Relaxed structures from a DFT study of atomic O adsorbed on Ru(0001) precovered with 1.3 (Cp) per nm²

They can include metastable forms and reference structures, such as a clean host or a free molecule. Learned potentials proposed many of the starting structures, and made any amorphous part.

A slab (C10H10ORu100), relaxed in rev-vdW-DF2 with the first 50 atoms held:
121
Lattice="13.5531 0 0 -6.7765 11.7373 0 0 0 22.5" pbc="T T F"
Ru 0 1.565 6
Ru 2.711 1.565 6
Ru 5.421 1.565 6
Ru 8.132 1.565 6
Ru 10.842 1.565 6
Ru -1.355 3.912 6
Ru 1.355 3.912 6
Ru 4.066 3.912 6
Ru 6.777 3.912 6
Ru 9.487 3.912 6
Ru -2.711 6.26 6
Ru 0 6.26 6
Ru 2.711 6.26 6
Ru 5.421 6.26 6
Ru 8.132 6.26 6
Ru -4.066 8.607 6
Ru -1.355 8.607 6
Ru 1.355 8.607 6
Ru 4.066 8.607 6
Ru 6.776 8.607 6
Ru -5.421 10.955 6
Ru -2.711 10.955 6
Ru 0 10.955 6
Ru 2.711 10.955 6
Ru 5.421 10.955 6
Ru 1.355 0.782 8.138
Ru 4.066 0.782 8.138
Ru 6.777 0.782 8.138
Ru 9.487 0.782 8.138
Ru 12.198 0.782 8.138
Ru 0 3.13 8.138
Ru 2.711 3.13 8.138
Ru 5.421 3.13 8.138
Ru 8.132 3.13 8.138
Ru 10.843 3.13 8.138
Ru -1.355 5.477 8.138
Ru 1.355 5.477 8.138
Ru 4.066 5.477 8.138
Ru 6.777 5.477 8.138
Ru 9.487 5.477 8.138
Ru -2.711 7.825 8.138
Ru 0 7.825 8.138
Ru 2.711 7.825 8.138
Ru 5.421 7.825 8.138
Ru 8.132 7.825 8.138
Ru -4.066 10.172 8.138
Ru -1.355 10.172 8.138
Ru 1.355 10.172 8.138
Ru 4.066 10.172 8.138
Ru 6.777 10.172 8.138
Ru 6.773 3.908 10.242
Ru 2.715 10.96 10.232
Ru 0.011 1.568 10.274
Ru 2.707 1.559 10.28
Ru 5.414 1.565 10.269
Ru 8.143 1.561 10.285
Ru 10.832 1.563 10.289
Ru -1.354 3.915 10.269
Ru 1.352 3.91 10.266
Ru 4.06 3.915 10.275
Ru 9.486 3.913 10.262
Ru -2.708 6.257 10.282
Ru 0.001 6.253 10.272
Ru 2.702 6.252 10.256
Ru 5.426 6.265 10.274
Ru 8.137 6.259 10.27
Ru -4.066 8.611 10.277
Ru -1.356 8.61 10.282
Ru 1.357 8.617 10.288
Ru 4.075 8.624 10.292
Ru 6.783 8.609 10.284
Ru -5.419 10.959 10.272
Ru -2.713 10.955 10.271
Ru 0.006 10.95 10.291
Ru 5.418 10.953 10.286
Ru 1.356 0.775 12.346
Ru 4.078 0.778 12.338
Ru 6.712 0.795 12.324
Ru 12.263 0.813 12.331
Ru -0.025 3.125 12.334
Ru 2.705 3.084 12.324
Ru 5.401 3.093 12.323
Ru 10.867 3.099 12.329
Ru -1.343 5.473 12.33
Ru 4.062 5.464 12.341
Ru -2.69 7.842 12.333
Ru -0.035 7.849 12.323
Ru 5.451 7.88 12.332
Ru 8.136 7.854 12.332
Ru -4.065 10.175 12.339
Ru -1.34 10.176 12.345
Ru 6.76 10.175 12.345
Ru 9.497 0.835 12.392
Ru 8.141 3.115 12.377
Ru 1.343 5.469 12.433
Ru 6.793 5.481 12.363
Ru 9.518 5.496 12.43
Ru 2.706 7.795 12.357
Ru 1.279 10.142 12.396
Ru 4.145 10.155 12.404
O 2.706 10.947 13.55
C 7.144 4.124 14.443
C 3.735 6.964 14.45
C 8.46 3.515 14.492
C 9.434 4.621 14.535
C 2.256 5.147 14.541
C 3.683 5.509 14.474
C 7.272 5.571 14.479
C 8.719 5.863 14.531
C 2.398 7.499 14.505
C 1.478 6.348 14.557
H 4.62 7.545 14.729
H 6.242 3.588 14.754
H 1.909 4.188 14.927
H 10.441 4.501 14.936
H 9.118 6.793 14.937
H 2.163 8.472 14.94
H 8.64 2.561 14.992
H 4.44 4.914 14.987
H 6.547 6.206 14.992
H 0.468 6.417 14.961

A slab (C10H10ORu100), relaxed in rev-vdW-DF2 with the first 50 atoms held:
121
Lattice="13.5531 0 0 -6.7765 11.7373 0 0 0 22.5" pbc="T T F"
Ru 0 1.565 6
Ru 2.711 1.565 6
Ru 5.421 1.565 6
Ru 8.132 1.565 6
Ru 10.842 1.565 6
Ru -1.355 3.912 6
Ru 1.355 3.912 6
Ru 4.066 3.912 6
Ru 6.777 3.912 6
Ru 9.487 3.912 6
Ru -2.711 6.26 6
Ru 0 6.26 6
Ru 2.711 6.26 6
Ru 5.421 6.26 6
Ru 8.132 6.26 6
Ru -4.066 8.607 6
Ru -1.355 8.607 6
Ru 1.355 8.607 6
Ru 4.066 8.607 6
Ru 6.776 8.607 6
Ru -5.421 10.955 6
Ru -2.711 10.955 6
Ru 0 10.955 6
Ru 2.711 10.955 6
Ru 5.421 10.955 6
Ru 1.355 0.782 8.138
Ru 4.066 0.782 8.138
Ru 6.777 0.782 8.138
Ru 9.487 0.782 8.138
Ru 12.198 0.782 8.138
Ru 0 3.13 8.138
Ru 2.711 3.13 8.138
Ru 5.421 3.13 8.138
Ru 8.132 3.13 8.138
Ru 10.843 3.13 8.138
Ru -1.355 5.477 8.138
Ru 1.355 5.477 8.138
Ru 4.066 5.477 8.138
Ru 6.777 5.477 8.138
Ru 9.487 5.477 8.138
Ru -2.711 7.825 8.138
Ru 0 7.825 8.138
Ru 2.711 7.825 8.138
Ru 5.421 7.825 8.138
Ru 8.132 7.825 8.138
Ru -4.066 10.172 8.138
Ru -1.355 10.172 8.138
Ru 1.355 10.172 8.138
Ru 4.066 10.172 8.138
Ru 6.777 10.172 8.138
Ru 5.417 1.569 10.249
Ru -1.347 3.905 10.245
Ru 4.067 8.604 10.227
Ru -0.002 1.557 10.277
Ru 2.707 1.565 10.274
Ru 8.133 1.569 10.273
Ru 10.842 1.563 10.276
Ru 1.357 3.913 10.276
Ru 4.061 3.906 10.268
Ru 6.775 3.917 10.274
Ru 9.488 3.913 10.272
Ru -2.714 6.26 10.265
Ru 0.001 6.259 10.269
Ru 2.708 6.27 10.29
Ru 5.421 6.274 10.292
Ru 8.129 6.258 10.271
Ru -4.071 8.607 10.274
Ru -1.36 8.606 10.28
Ru 1.361 8.601 10.297
Ru 6.76 8.598 10.291
Ru 2.717 10.949 10.299
Ru 5.409 10.949 10.294
Ru -5.416 10.957 10.272
Ru -2.712 10.959 10.269
Ru -0.009 10.959 10.26
Ru 9.51 0.748 12.328
Ru 12.197 0.737 12.343
Ru 1.318 0.79 12.332
Ru 0.031 3.108 12.331
Ru 8.107 3.14 12.321
Ru 2.682 3.154 12.332
Ru 5.428 3.168 12.332
Ru 4.062 5.404 12.334
Ru 1.386 5.491 12.34
Ru 6.742 5.494 12.335
Ru -2.734 7.829 12.32
Ru 0.035 7.808 12.327
Ru 8.094 7.839 12.336
Ru -4.091 10.143 12.326
Ru 1.319 10.187 12.328
Ru 6.832 10.204 12.334
Ru 4.047 0.783 12.384
Ru 6.783 0.787 12.361
Ru 10.837 3.118 12.377
Ru -1.354 5.476 12.352
Ru 9.464 5.486 12.425
Ru 2.634 7.78 12.408
Ru 5.487 7.782 12.41
Ru -1.357 10.14 12.434
Ru 4.063 10.253 12.409
O 4.058 8.605 13.535
C -1.781 3.991 14.448
C 4.149 0.232 14.506
C 6.517 0.393 14.476
C 5.266 1.145 14.463
C 10.42 3.478 14.496
C 9.517 4.648 14.529
C -1.809 5.45 14.472
C -3.231 5.837 14.515
C -2.067 10.603 14.536
C -0.635 10.703 14.521
H 5.197 2.189 14.78
H -0.909 3.413 14.767
H -3.57 6.795 14.914
H 0.029 9.935 14.924
H 3.197 0.484 14.975
H 7.398 0.765 15.005
H 10.172 2.532 14.98
H 8.513 4.606 14.952
H -1.039 6.023 14.993
H -2.611 9.759 14.961

A slab (C10H10ORu100), relaxed in rev-vdW-DF2 with the first 50 atoms held:
121
Lattice="13.5531 0 0 -6.7765 11.7373 0 0 0 22.5" pbc="T T F"
Ru 0 1.565 6
Ru 2.711 1.565 6
Ru 5.421 1.565 6
Ru 8.132 1.565 6
Ru 10.842 1.565 6
Ru -1.355 3.912 6
Ru 1.355 3.912 6
Ru 4.066 3.912 6
Ru 6.777 3.912 6
Ru 9.487 3.912 6
Ru -2.711 6.26 6
Ru 0 6.26 6
Ru 2.711 6.26 6
Ru 5.421 6.26 6
Ru 8.132 6.26 6
Ru -4.066 8.607 6
Ru -1.355 8.607 6
Ru 1.355 8.607 6
Ru 4.066 8.607 6
Ru 6.776 8.607 6
Ru -5.421 10.955 6
Ru -2.711 10.955 6
Ru 0 10.955 6
Ru 2.711 10.955 6
Ru 5.421 10.955 6
Ru 1.355 0.782 8.138
Ru 4.066 0.782 8.138
Ru 6.777 0.782 8.138
Ru 9.487 0.782 8.138
Ru 12.198 0.782 8.138
Ru 0 3.13 8.138
Ru 2.711 3.13 8.138
Ru 5.421 3.13 8.138
Ru 8.132 3.13 8.138
Ru 10.843 3.13 8.138
Ru -1.355 5.477 8.138
Ru 1.355 5.477 8.138
Ru 4.066 5.477 8.138
Ru 6.777 5.477 8.138
Ru 9.487 5.477 8.138
Ru -2.711 7.825 8.138
Ru 0 7.825 8.138
Ru 2.711 7.825 8.138
Ru 5.421 7.825 8.138
Ru 8.132 7.825 8.138
Ru -4.066 10.172 8.138
Ru -1.355 10.172 8.138
Ru 1.355 10.172 8.138
Ru 4.066 10.172 8.138
Ru 6.777 10.172 8.138
Ru -4.068 8.619 10.245
Ru 2.71 10.953 10.224
Ru 0.006 1.567 10.273
Ru 2.711 1.561 10.28
Ru 5.415 1.566 10.273
Ru 8.142 1.56 10.294
Ru 10.832 1.559 10.293
Ru -1.358 3.907 10.267
Ru 1.358 3.902 10.266
Ru 4.063 3.901 10.264
Ru 6.776 3.911 10.268
Ru 9.488 3.911 10.273
Ru -2.712 6.259 10.267
Ru 0.004 6.256 10.278
Ru 2.712 6.252 10.258
Ru 5.417 6.255 10.278
Ru 8.133 6.259 10.274
Ru -1.355 8.608 10.28
Ru 1.355 8.618 10.291
Ru 4.065 8.616 10.293
Ru 6.776 8.606 10.283
Ru 5.414 10.949 10.289
Ru -5.423 10.957 10.271
Ru -2.713 10.957 10.272
Ru 0.007 10.952 10.29
Ru 1.354 0.775 12.34
Ru 4.069 0.775 12.342
Ru 6.712 0.815 12.334
Ru 12.261 0.81 12.334
Ru -0.029 3.112 12.331
Ru 2.715 3.075 12.341
Ru 5.452 3.111 12.332
Ru 8.133 3.09 12.337
Ru 10.845 3.087 12.336
Ru -1.355 5.444 12.322
Ru 6.772 5.447 12.322
Ru -0.004 7.867 12.323
Ru 5.427 7.865 12.322
Ru -4.069 10.21 12.331
Ru -1.321 10.189 12.339
Ru 6.743 10.191 12.339
Ru 9.487 0.86 12.409
Ru 9.489 5.445 12.423
Ru 1.332 5.466 12.358
Ru 4.09 5.47 12.373
Ru -2.711 7.828 12.357
Ru 2.711 7.773 12.415
Ru 8.129 7.821 12.38
Ru 1.285 10.149 12.398
Ru 4.138 10.145 12.397
O 2.711 10.955 13.543
C 2.75 5.01 14.448
C -4.163 8.168 14.448
C 1.528 5.796 14.489
C 3.896 5.894 14.504
C 8.809 5.891 14.529
C -3.311 5.98 14.515
C 1.94 7.209 14.541
C 8.259 7.263 14.494
C -2.922 7.402 14.474
C 3.369 7.272 14.551
H 2.79 3.956 14.743
H -4.22 9.211 14.772
H -2.659 5.201 14.913
H 1.296 8.005 14.917
H 8.265 5.046 14.953
H 0.626 5.432 14.983
H 4.827 5.605 14.996
H 7.325 7.53 14.992
H -2.04 7.775 14.999
H 3.934 8.114 14.953

A slab (C10H10ORu100), relaxed in rev-vdW-DF2 with the first 50 atoms held:
121
Lattice="13.5531 0 0 -6.7765 11.7373 0 0 0 22.5" pbc="T T F"
Ru 0 1.565 6
Ru 2.711 1.565 6
Ru 5.421 1.565 6
Ru 8.132 1.565 6
Ru 10.842 1.565 6
Ru -1.355 3.912 6
Ru 1.355 3.912 6
Ru 4.066 3.912 6
Ru 6.777 3.912 6
Ru 9.487 3.912 6
Ru -2.711 6.26 6
Ru 0 6.26 6
Ru 2.711 6.26 6
Ru 5.421 6.26 6
Ru 8.132 6.26 6
Ru -4.066 8.607 6
Ru -1.355 8.607 6
Ru 1.355 8.607 6
Ru 4.066 8.607 6
Ru 6.776 8.607 6
Ru -5.421 10.955 6
Ru -2.711 10.955 6
Ru 0 10.955 6
Ru 2.711 10.955 6
Ru 5.421 10.955 6
Ru 1.355 0.782 8.138
Ru 4.066 0.782 8.138
Ru 6.777 0.782 8.138
Ru 9.487 0.782 8.138
Ru 12.198 0.782 8.138
Ru 0 3.13 8.138
Ru 2.711 3.13 8.138
Ru 5.421 3.13 8.138
Ru 8.132 3.13 8.138
Ru 10.843 3.13 8.138
Ru -1.355 5.477 8.138
Ru 1.355 5.477 8.138
Ru 4.066 5.477 8.138
Ru 6.777 5.477 8.138
Ru 9.487 5.477 8.138
Ru -2.711 7.825 8.138
Ru 0 7.825 8.138
Ru 2.711 7.825 8.138
Ru 5.421 7.825 8.138
Ru 8.132 7.825 8.138
Ru -4.066 10.172 8.138
Ru -1.355 10.172 8.138
Ru 1.355 10.172 8.138
Ru 4.066 10.172 8.138
Ru 6.777 10.172 8.138
Ru 2.713 10.95 10.239
Ru 0.012 1.573 10.252
Ru 2.715 1.566 10.274
Ru 5.415 1.567 10.275
Ru 8.134 1.562 10.29
Ru 10.829 1.561 10.299
Ru -1.354 3.918 10.278
Ru 1.359 3.915 10.264
Ru 4.069 3.913 10.274
Ru 6.779 3.914 10.263
Ru 9.483 3.915 10.267
Ru -2.71 6.257 10.26
Ru 0.008 6.266 10.265
Ru 2.712 6.251 10.272
Ru 5.421 6.257 10.278
Ru 8.131 6.252 10.273
Ru -4.062 8.606 10.277
Ru -1.347 8.607 10.261
Ru 1.355 8.617 10.301
Ru 4.067 8.612 10.28
Ru 6.775 8.605 10.284
Ru 0.009 10.948 10.293
Ru 5.413 10.945 10.272
Ru -5.422 10.958 10.277
Ru -2.71 10.954 10.268
Ru 4.093 0.78 12.33
Ru 6.721 0.815 12.335
Ru 12.244 0.806 12.339
Ru 5.432 3.131 12.34
Ru 8.121 3.108 12.338
Ru 10.813 3.098 12.323
Ru 0.019 3.152 12.325
Ru 2.73 3.151 12.329
Ru 1.383 5.462 12.334
Ru 4.07 5.48 12.34
Ru 6.756 5.463 12.335
Ru 2.715 7.75 12.335
Ru 5.407 7.804 12.338
Ru 8.101 7.8 12.316
Ru 0.049 7.854 12.344
Ru -4.043 10.181 12.323
Ru -1.335 10.198 12.337
Ru 1.388 0.79 12.408
Ru 9.473 0.871 12.4
Ru -1.343 5.46 12.365
Ru 9.483 5.471 12.428
Ru -2.72 7.838 12.36
Ru 1.274 10.129 12.412
Ru 4.111 10.116 12.395
Ru 6.776 10.142 12.415
O 2.694 10.958 13.528
C -1.655 6.88 14.446
C 1.377 0.083 14.521
C 12.6 0.525 14.468
C 0.385 1.124 14.493
C 10.314 5.15 14.546
C -1.793 5.437 14.496
C 9.603 6.394 14.542
C -2.969 7.494 14.49
C 7.436 10.526 14.523
C 6.026 10.808 14.503
H -0.741 7.404 14.744
H 0.573 2.142 14.841
H 8.595 6.514 14.94
H 5.269 10.118 14.881
H 2.365 0.208 14.963
H 11.759 0.987 14.992
H 9.909 4.221 14.95
H -1.056 4.804 14.993
H -3.139 8.453 14.984
H 7.854 9.623 14.971
